Relaxed point defects in NaSiSe2 (P2/m)

Each is one defect in a periodic cell, named by the atoms that it adds and removes. Nearby atoms may have rearranged, and its site needn't be the most stable one. Unless it was free, the lattice is the bulk crystal's, which may come from another functional.

Se in place of one Na atom (Na11Se25Si12, charge +3), relaxed in r2SCAN+rVV10:
48
Lattice="6.9199 -7.3993 -0.2112 2.475 7.3993 -7.9391 4.4448 7.3993 7.7279" pbc="T T T"
Si 9.398 -0.077 -6.98
Se 7.348 0.049 -6.225
Se 7.298 3.694 -6.162
Se 3.727 5.501 -5.976
Na 8.211 -1.853 -4.264
Na 8.171 1.845 -4.192
Na 8.115 5.549 -4.11
Se 5.82 -1.942 -2.254
Se 9.025 0.002 -2.21
Se 8.975 3.644 -2.152
Se 5.673 5.59 -2.193
Se 9.047 7.394 -2.152
Se 5.726 9.283 -2.145
Se 5.552 1.828 -2.025
Se 2.348 0.018 -1.768
Se 2.327 3.709 -1.717
Si 6.982 -0.069 -1.407
Si 6.926 3.773 -1.395
Si 6.985 7.419 -1.369
Si 7.073 11.095 -1.398
Si 7.049 -3.726 -1.339
Na 10.396 9.221 -0.359
Na 10.37 1.876 -0.287
Na 10.382 5.547 -0.322
Na 3.479 -2.077 -0.159
Se 3.47 1.849 -0.112
Na 3.454 5.772 -0.066
Si 6.796 0.021 0.904
Si 6.767 3.696 0.912
Si 6.858 11.07 0.934
Si 6.865 -3.631 0.972
Si 6.776 7.402 0.963
Se 4.6 -0.017 1.498
Se 4.579 3.68 1.546
Se 11.718 3.701 1.508
Se 8.125 9.212 1.714
Se 8.031 -1.76 1.82
Se 1.378 1.872 1.793
Se 7.964 1.857 1.76
Se 7.985 5.498 1.772
Se 4.739 7.409 1.837
Na 5.538 1.816 3.75
Na 5.69 5.55 3.756
Na 5.837 9.279 3.755
Se 10.331 1.833 5.536
Se 6.635 3.684 5.668
Se 3.382 5.594 5.728
Si 4.604 7.39 6.592

Se in place of one Na atom (Na11Se25Si12, charge -1), loosely relaxed in r2SCAN+rVV10:
48
Lattice="6.9199 -7.3993 -0.2112 2.475 7.3993 -7.9391 4.4448 7.3993 7.7279" pbc="T T T"
Si 9.288 0.033 -6.926
Se 7.178 3.673 -6.251
Se 10.478 1.883 -6.069
Se 3.705 5.59 -5.994
Na 8.226 5.497 -4.275
Na 8.333 -1.931 -4.228
Se 6.2 1.136 -3.412
Se 12.714 5.544 -2.354
Se 5.841 -2.068 -2.288
Se 9.34 -0.171 -2.195
Se 8.997 3.603 -2.229
Se 5.826 5.802 -2.185
Se 9.188 7.395 -2.177
Se 5.852 9.333 -2.193
Se 2.187 -0.023 -1.881
Se 2.163 3.587 -1.897
Si 7.189 -0.17 -1.769
Se 5.337 2.454 -1.672
Si 7.008 -3.839 -1.384
Si 7.132 7.529 -1.381
Si 7.114 11.137 -1.398
Si 7.038 3.981 -1.35
Na 10.416 1.819 -0.426
Na 10.367 5.458 -0.36
Na 10.44 9.211 -0.319
Na 3.57 -1.89 -0.19
Na 3.526 5.469 -0.103
Na 3.198 1.831 0.144
Si 6.799 0.078 0.595
Si 6.754 -3.726 0.93
Si 6.891 11.148 0.927
Si 6.881 3.853 0.961
Si 6.913 7.474 0.959
Se 8.049 -1.793 1.504
Se 8.102 1.884 1.511
Se 11.737 3.669 1.458
Se 11.661 7.317 1.516
Se 4.813 0.003 1.571
Se 4.827 7.42 1.673
Se 4.823 3.734 1.784
Se 8.166 5.66 1.844
Se 8.149 9.331 1.766
Na 5.837 1.797 3.659
Na 5.7 5.599 3.775
Na 5.709 9.219 3.757
Se 10.194 1.733 5.522
Se 6.691 3.689 5.736
Si 4.561 7.379 6.612

Se in place of one Na atom (Na11Se25Si12, charge +2, atomic moments summing to 0.7 μB), relaxed in r2SCAN+rVV10:
48
Lattice="6.9199 -7.3993 -0.2112 2.475 7.3993 -7.9391 4.4448 7.3993 7.7279" pbc="T T T"
Si 9.299 -0.008 -6.896
Se 7.217 0.006 -6.197
Se 10.528 1.883 -6.072
Se 7.168 3.72 -6.147
Se 3.676 5.54 -5.967
Na 8.212 -1.868 -4.234
Na 8.162 1.845 -4.188
Na 8.113 5.563 -4.14
Se 5.798 1.813 -2.303
Se 5.867 -1.925 -2.231
Se 9.156 -0.024 -2.229
Se 9.107 3.687 -2.18
Se 5.727 5.553 -2.199
Se 9.053 7.406 -2.167
Se 5.736 9.287 -2.144
Se 2.311 0.044 -1.726
Se 2.3 3.685 -1.667
Si 7.086 -0.023 -1.481
Si 7.026 3.703 -1.48
Si 6.994 7.407 -1.383
Si 7.07 11.104 -1.383
Si 7.034 -3.732 -1.272
Na 10.389 9.227 -0.353
Na 10.378 1.869 -0.293
Na 10.384 5.545 -0.323
Na 3.464 -2.04 -0.174
Se 3.466 1.849 -0.112
Na 3.465 5.737 -0.056
Si 6.814 0.028 0.837
Si 6.791 3.668 0.837
Si 6.778 7.392 0.949
Si 6.854 11.084 0.949
Si 6.764 -3.68 1.046
Se 4.629 0.009 1.444
Se 4.617 3.653 1.502
Se 11.715 3.687 1.523
Se 7.989 1.85 1.737
Se 7.989 5.479 1.732
Se 8.113 9.207 1.714
Se 7.984 -1.778 1.796
Se 4.746 7.41 1.832
Na 5.536 1.822 3.718
Na 5.687 5.549 3.754
Na 5.834 9.273 3.791
Se 10.304 1.843 5.558
Se 6.627 3.683 5.672
Se 3.381 5.614 5.77
Si 4.582 7.422 6.666

Se in place of one Si atom (Na12Se25Si11, charge -2), loosely relaxed in r2SCAN+rVV10:
48
Lattice="6.9199 -7.3993 -0.2112 2.475 7.3993 -7.9391 4.4448 7.3993 7.7279" pbc="T T T"
Se 9.266 -0.372 -7.202
Se 7.345 3.735 -6.244
Se 4.004 4.786 -5.318
Na 8.412 1.812 -4.392
Na 8.254 -1.832 -4.263
Na 8.189 5.572 -4.24
Se 5.699 1.879 -2.281
Se 5.729 5.561 -2.263
Se 9.033 0.027 -2.16
Se 9.053 3.694 -2.191
Se 9.075 7.422 -2.189
Se 5.722 -1.846 -2.101
Se 5.778 9.27 -2.084
Se 2.148 3.701 -1.971
Si 6.975 3.703 -1.462
Si 6.948 0.059 -1.42
Si 7.009 7.365 -1.402
Si 7.053 -3.675 -1.282
Si 7.044 11.16 -1.275
Na 10.409 5.514 -0.383
Na 10.377 1.867 -0.318
Na 10.383 9.307 -0.303
Na 3.414 5.554 -0.147
Na 3.214 1.872 0.021
Na 3.22 -1.876 0.169
Si 6.753 0.116 0.899
Si 6.788 3.713 0.867
Si 6.81 7.306 0.904
Si 7.006 -3.645 1.079
Si 6.996 11.114 1.122
Se 11.551 7.399 1.432
Se 11.752 3.684 1.484
Se 8.077 -1.591 1.677
Se 4.697 0.065 1.717
Se 8.045 1.922 1.689
Se 4.739 3.724 1.653
Se 8.086 5.479 1.669
Se 4.739 7.366 1.69
Se 8.098 9.017 1.684
Se 1.49 2.436 2.349
Na 5.701 5.53 3.721
Na 5.754 9.245 3.713
Na 5.58 1.913 3.759
Se 10.154 -1.952 5.335
Se 10.139 1.93 5.532
Se 6.614 3.73 5.808
Se 6.462 7.382 5.862
Si 4.323 7.368 6.443

Se in place of one Si atom (Na12Se25Si11, charge -4), loosely relaxed in r2SCAN+rVV10:
48
Lattice="6.9199 -7.3993 -0.2112 2.475 7.3993 -7.9391 4.4448 7.3993 7.7279" pbc="T T T"
Se 9.002 -0.147 -7.641
Se 7.369 3.795 -6.251
Se 3.942 4.91 -5.469
Na 8.435 1.832 -4.416
Na 8.329 -1.795 -4.305
Na 8.28 5.554 -4.22
Se 5.593 12.204 -2.456
Se 5.737 1.956 -2.228
Se 5.83 5.496 -2.211
Se 9.202 7.345 -2.153
Se 5.785 -1.592 -2.072
Se 9.1 0.09 -2.127
Se 9.105 3.69 -2.11
Se 5.867 8.979 -2.016
Se 2.196 3.782 -1.946
Si 7.013 0.203 -1.385
Si 7.035 3.689 -1.379
Si 7.042 -3.482 -1.331
Si 7.148 7.212 -1.323
Si 7.027 10.96 -1.285
Na 10.692 5.517 -0.412
Na 10.476 1.862 -0.299
Na 10.59 9.279 -0.327
Na 3.464 5.564 -0.131
Na 3.008 1.771 -0.026
Na 3.11 -1.825 0.091
Si 6.807 0.186 0.932
Si 7.023 -3.567 1.028
Si 6.843 3.719 0.955
Si 6.917 7.235 0.988
Si 6.995 11.029 1.093
Se 11.769 3.651 1.525
Se 11.508 7.393 1.549
Se 4.755 3.667 1.637
Se 8.114 -1.537 1.705
Se 4.73 0.071 1.706
Se 4.814 7.324 1.694
Se 8.136 9.014 1.749
Se 8.087 1.941 1.812
Se 8.137 5.434 1.852
Se 1.48 2.481 2.328
Na 5.571 1.872 3.832
Na 5.534 5.438 3.834
Na 5.575 9.267 3.846
Se 10.083 2.494 5.394
Si 10.618 -0.018 5.694
Se 6.634 3.628 5.865
Se 6.077 7.338 5.86

Se in place of one Si atom (Na12Se25Si11, charge -6), loosely relaxed in r2SCAN+rVV10:
48
Lattice="6.9199 -7.3993 -0.2112 2.475 7.3993 -7.9391 4.4448 7.3993 7.7279" pbc="T T T"
Se 7.337 3.753 -6.228
Se 3.784 5.053 -5.667
Se 6.336 -0.046 -5.314
Na 8.294 1.681 -4.444
Na 8.229 -1.776 -4.343
Na 8.32 5.472 -4.203
Se 5.704 1.926 -2.172
Se 5.838 5.436 -2.195
Se 9.18 7.313 -2.156
Se 9.135 3.675 -2.068
Se 9.056 0.065 -2.04
Se 5.826 8.933 -2.042
Se 5.708 -1.665 -1.933
Se 2.169 3.822 -1.921
Si 6.981 -3.575 -1.365
Si 6.959 11.021 -1.421
Si 6.949 0.146 -1.346
Si 7.05 3.624 -1.345
Si 7.127 7.191 -1.331
Na 10.461 1.827 -0.275
Se 13.037 7.24 -0.344
Na 3.106 1.752 -0.082
Na 3.476 5.541 -0.106
Na 10.624 5.772 -0.059
Na 10.791 8.984 -0.09
Na 3.134 -1.821 0.016
Si 6.976 -3.711 0.994
Si 6.815 0.123 0.973
Si 6.837 3.708 0.971
Si 6.969 7.243 0.978
Si 6.869 11.075 0.952
Se 11.675 3.645 1.485
Se 4.736 3.617 1.639
Se 8.096 -1.652 1.717
Se 4.856 7.287 1.666
Se 8.097 9.128 1.651
Se 4.742 0.015 1.78
Se 8.075 1.905 1.859
Se 8.175 5.411 1.869
Se 1.401 2.279 2.245
Na 5.713 9.289 3.743
Na 5.747 5.419 3.795
Na 5.519 1.86 3.859
Se 10.106 2.51 5.145
Se 3.191 4.757 5.13
Si 11.064 -0.025 5.417
Se 6.594 7.384 5.606
Se 6.641 3.52 5.931

Se in place of one Si atom (Na12Se25Si11, charge -1, atomic moments summing to 0.6 μB), loosely relaxed in r2SCAN+rVV10:
48
Lattice="6.9199 -7.3993 -0.2112 2.475 7.3993 -7.9391 4.4448 7.3993 7.7279" pbc="T T T"
Se 9.315 -0.018 -7.068
Se 7.336 3.68 -6.253
Se 3.941 4.924 -5.573
Na 8.288 -1.869 -4.256
Na 8.367 1.855 -4.296
Na 8.176 5.558 -4.245
Se 12.619 5.49 -2.393
Se 5.695 1.862 -2.266
Se 5.724 5.551 -2.256
Se 9.043 0.01 -2.173
Se 9.048 3.699 -2.174
Se 9.064 7.403 -2.182
Se 5.733 -1.864 -2.132
Se 5.746 9.254 -2.125
Se 2.167 3.688 -1.971
Si 6.961 0.039 -1.428
Si 6.968 3.691 -1.45
Si 6.995 7.364 -1.408
Si 7.06 -3.682 -1.308
Si 7.052 11.083 -1.299
Na 10.355 5.503 -0.361
Na 10.355 9.297 -0.35
Na 10.355 1.855 -0.321
Na 3.421 5.552 -0.141
Na 3.342 -1.907 0.04
Na 3.299 1.889 -0.005
Si 6.749 0.108 0.893
Si 6.786 3.71 0.882
Si 6.789 7.293 0.91
Si 6.99 -3.619 1.052
Si 6.964 11.004 1.067
Se 11.574 7.396 1.44
Se 11.743 3.689 1.48
Se 8.076 -1.606 1.677
Se 4.691 0.031 1.701
Se 8.039 1.911 1.692
Se 4.737 3.719 1.675
Se 8.078 5.489 1.698
Se 4.727 7.375 1.705
Se 8.096 9.015 1.702
Se 1.498 2.459 2.348
Na 5.602 1.872 3.739
Na 5.65 5.535 3.747
Na 5.706 9.236 3.738
Se 10.151 1.899 5.547
Se 6.606 3.712 5.76
Se 6.513 7.381 5.895
Si 4.395 7.395 6.498

Se in place of one Si atom (Na12Se25Si11, charge -3, atomic moments summing to 0.5 μB), loosely relaxed in r2SCAN+rVV10:
48
Lattice="6.9199 -7.3993 -0.2112 2.475 7.3993 -7.9391 4.4448 7.3993 7.7279" pbc="T T T"
Se 9.133 -0.336 -7.293
Se 7.373 3.751 -6.256
Se 4.014 4.821 -5.389
Na 8.401 1.828 -4.389
Na 8.304 -1.825 -4.28
Na 8.246 5.562 -4.248
Se 5.672 12.638 -2.351
Se 5.711 1.901 -2.277
Se 5.761 5.537 -2.266
Se 9.062 0.049 -2.164
Se 9.064 3.697 -2.163
Se 9.112 7.391 -2.173
Se 5.753 -1.756 -2.097
Se 5.793 9.165 -2.082
Se 2.17 3.722 -1.967
Si 6.977 3.696 -1.454
Si 6.966 0.112 -1.434
Si 7.033 7.313 -1.4
Si 7.044 -3.609 -1.309
Si 7.029 11.077 -1.293
Na 10.451 5.505 -0.353
Na 10.412 1.872 -0.319
Na 10.415 9.311 -0.306
Na 3.431 5.557 -0.157
Na 3.15 1.851 0.028
Na 3.23 -1.864 0.115
Si 6.784 0.146 0.887
Si 6.807 3.719 0.879
Si 6.832 7.284 0.912
Si 7.034 -3.621 1.052
Si 6.998 11.096 1.094
Se 11.766 3.677 1.507
Se 11.477 7.404 1.502
Se 4.747 3.706 1.649
Se 8.102 -1.566 1.67
Se 4.725 0.062 1.705
Se 8.065 1.938 1.718
Se 8.094 5.472 1.725
Se 4.753 7.354 1.691
Se 8.099 9.02 1.691
Se 1.504 2.476 2.382
Na 5.591 1.888 3.78
Na 5.641 5.509 3.768
Na 5.707 9.242 3.762
Se 10.132 2.114 5.524
Se 6.618 3.695 5.812
Se 6.348 7.364 5.896
Si 11.055 -0.031 6.117

One interstitial Na atom (Na25Se48Si24, charge +1), relaxed in r2SCAN+rVV10:
97
Lattice="9.3949 -7.3993 -8.1502 9.3949 7.3993 -8.1502 11.3647 -7.3993 7.5168" pbc="T T T"
Si 18.695 -0.005 -15.121
Se 16.629 -0.001 -14.367
Se 19.976 -1.847 -14.324
Na 17.549 -1.847 -12.326
Se 22.074 -1.852 -10.519
Se 18.474 -3.702 -10.305
Se 15.134 -1.842 -10.332
Se 18.479 0.001 -10.3
Se 15.143 1.853 -10.313
Si 23.34 -3.7 -9.732
Si 16.4 -3.701 -9.57
Si 16.413 0.002 -9.543
Na 26.709 -5.552 -8.689
Na 19.797 -5.553 -8.501
Na 19.794 -1.842 -8.499
Na 12.849 -5.55 -8.251
Na 12.851 -1.86 -8.255
Na 12.858 1.85 -8.243
Si 23.133 -7.403 -7.414
Si 23.146 -3.701 -7.398
Si 16.145 -3.701 -7.256
Si 16.179 -7.447 -7.219
Si 16.176 0.044 -7.217
Si 9.291 -3.701 -6.985
Si 9.3 -0.002 -6.972
Si 9.313 3.697 -6.938
Se 24.407 -9.248 -6.626
Se 21.073 -7.383 -6.627
Se 24.414 -5.547 -6.63
Se 21.063 -3.698 -6.615
Se 17.455 -5.542 -6.503
Se 17.452 -1.861 -6.5
Se 17.474 -9.252 -6.418
Se 14.135 -7.405 -6.419
Se 14.117 -3.703 -6.413
Se 14.132 0.002 -6.418
Se 14.142 3.7 -6.418
Se 10.564 -5.551 -6.197
Se 7.227 -3.703 -6.22
Se 10.567 -1.853 -6.199
Se 7.234 -0.006 -6.217
Se 10.58 1.84 -6.175
Se 7.24 3.697 -6.203
Na 22.007 -9.258 -4.617
Na 22.133 -5.579 -4.599
Na 18.769 -3.704 -4.637
Na 22.129 -1.82 -4.597
Na 15.081 -9.26 -4.385
Na 15.047 -5.571 -4.399
Na 15.039 -1.835 -4.397
Na 15.082 1.859 -4.385
Na 8.153 -5.55 -4.179
Na 8.158 -1.86 -4.183
Na 8.157 1.838 -4.183
Se 22.943 -11.102 -2.578
Se 19.614 -9.251 -2.585
Se 22.954 -7.412 -2.567
Se 22.961 -3.701 -2.566
Se 19.616 -5.542 -2.497
Se 19.614 -1.863 -2.497
Se 16.022 -7.397 -2.365
Se 12.692 -5.548 -2.376
Se 16.045 -3.703 -2.385
Se 12.69 -1.855 -2.374
Se 16.021 -0.006 -2.366
Se 12.681 1.851 -2.37
Se 16.009 -11.1 -2.344
Se 5.75 -1.853 -2.166
Se 9.086 -0.003 -2.151
Se 5.738 1.841 -2.182
Se 9.092 -3.7 -2.147
Si 20.886 -11.102 -1.795
Si 20.902 -7.44 -1.783
Si 20.924 -3.702 -1.738
Si 13.959 -7.402 -1.589
Si 13.968 -3.701 -1.605
Si 13.959 0 -1.59
Si 7.029 -3.7 -1.38
Si 7.02 -0.003 -1.395
Na 17.314 -9.25 -0.538
Na 17.283 -5.555 -0.494
Na 17.284 -1.85 -0.497
Na 10.382 -5.557 -0.321
Na 10.384 -1.84 -0.318
Na 3.464 -1.85 -0.095
Si 13.737 -7.399 0.738
Si 13.753 -3.702 0.727
Si 6.803 -3.701 0.946
Se 15.018 -9.255 1.522
Se 11.677 -7.415 1.524
Se 15.01 -5.554 1.527
Se 11.686 -3.701 1.486
Se 8.078 -5.55 1.732
Na 12.608 -5.542 3.537
Se 13.556 -7.391 5.586
Se 10.217 -5.552 5.566
Si 11.504 -7.363 6.369

One Na vacancy (Na23Se48Si24, charge -1), relaxed in r2SCAN+rVV10:
95
Lattice="9.3949 -7.3993 -8.1502 9.3949 7.3993 -8.1502 11.3647 -7.3993 7.5168" pbc="T T T"
Si 18.652 0.032 -15.123
Se 19.947 -1.839 -14.365
Se 16.601 0.039 -14.381
Na 17.558 -1.718 -12.325
Se 22.074 -1.841 -10.514
Se 18.487 -3.684 -10.324
Se 15.158 -1.84 -10.299
Se 18.505 0.043 -10.275
Se 15.128 1.85 -10.255
Si 23.347 -3.696 -9.744
Si 16.429 -3.687 -9.538
Si 16.452 0.03 -9.539
Na 26.707 -5.552 -8.697
Na 19.758 -5.554 -8.498
Na 19.738 -1.826 -8.467
Na 12.835 -5.554 -8.265
Na 12.851 -1.855 -8.255
Na 12.869 1.853 -8.243
Si 23.121 -7.394 -7.415
Si 23.122 -3.706 -7.416
Si 16.215 -7.408 -7.21
Si 16.216 -3.693 -7.209
Si 16.199 0.003 -7.215
Si 9.255 -3.732 -6.974
Si 9.282 -0.013 -6.976
Si 9.282 3.713 -6.974
Se 21.055 -3.701 -6.65
Se 24.397 -9.242 -6.63
Se 21.055 -7.397 -6.647
Se 24.398 -5.55 -6.631
Se 17.474 -9.253 -6.404
Se 14.153 -7.394 -6.432
Se 17.48 -5.551 -6.428
Se 14.152 -3.707 -6.434
Se 17.471 -1.846 -6.4
Se 14.141 -0.012 -6.417
Se 14.144 3.71 -6.414
Se 10.581 -5.549 -6.255
Se 7.204 -3.743 -6.233
Se 10.549 -1.861 -6.214
Se 7.223 -0.018 -6.189
Se 10.554 1.85 -6.209
Se 7.224 3.72 -6.184
Na 21.995 -9.236 -4.6
Na 21.996 -5.544 -4.604
Na 21.994 -1.856 -4.602
Na 15.088 -9.234 -4.4
Na 15.088 -5.546 -4.397
Na 15.08 -1.867 -4.397
Na 15.078 1.846 -4.409
Na 8.153 -1.981 -4.182
Na 8.154 1.846 -4.179
Se 22.93 -11.09 -2.581
Se 19.602 -9.253 -2.596
Se 22.921 -7.393 -2.562
Se 19.592 -5.548 -2.57
Se 22.92 -3.704 -2.564
Se 19.6 -1.846 -2.593
Se 16.01 -11.097 -2.377
Se 12.678 -5.548 -2.365
Se 12.678 -1.857 -2.364
Se 16.01 -0.006 -2.374
Se 12.679 1.85 -2.372
Se 16.021 -7.397 -2.346
Se 16.021 -3.701 -2.346
Se 9.092 -0.02 -2.176
Se 5.759 1.85 -2.152
Se 9.11 -3.741 -2.128
Se 5.761 -1.859 -2.148
Si 20.872 -11.104 -1.781
Si 20.857 -7.406 -1.789
Si 20.857 -3.692 -1.787
Si 13.955 -7.392 -1.58
Si 13.954 -3.705 -1.579
Si 13.951 -0.004 -1.592
Si 7.057 -3.73 -1.39
Si 7.033 -0.013 -1.388
Na 17.334 -9.275 -0.522
Na 17.316 -5.547 -0.492
Na 17.335 -1.828 -0.52
Na 10.362 -5.551 -0.29
Na 10.346 -1.872 -0.321
Na 3.456 -1.854 -0.104
Si 13.729 -7.403 0.747
Si 13.729 -3.696 0.748
Si 6.807 -3.704 0.934
Se 15.001 -9.257 1.519
Se 11.67 -7.402 1.529
Se 15.001 -5.55 1.529
Se 11.67 -3.694 1.528
Se 8.07 -5.551 1.754
Na 12.602 -5.544 3.556
Se 13.534 -7.409 5.57
Se 10.21 -5.549 5.551
Si 11.476 -7.394 6.37
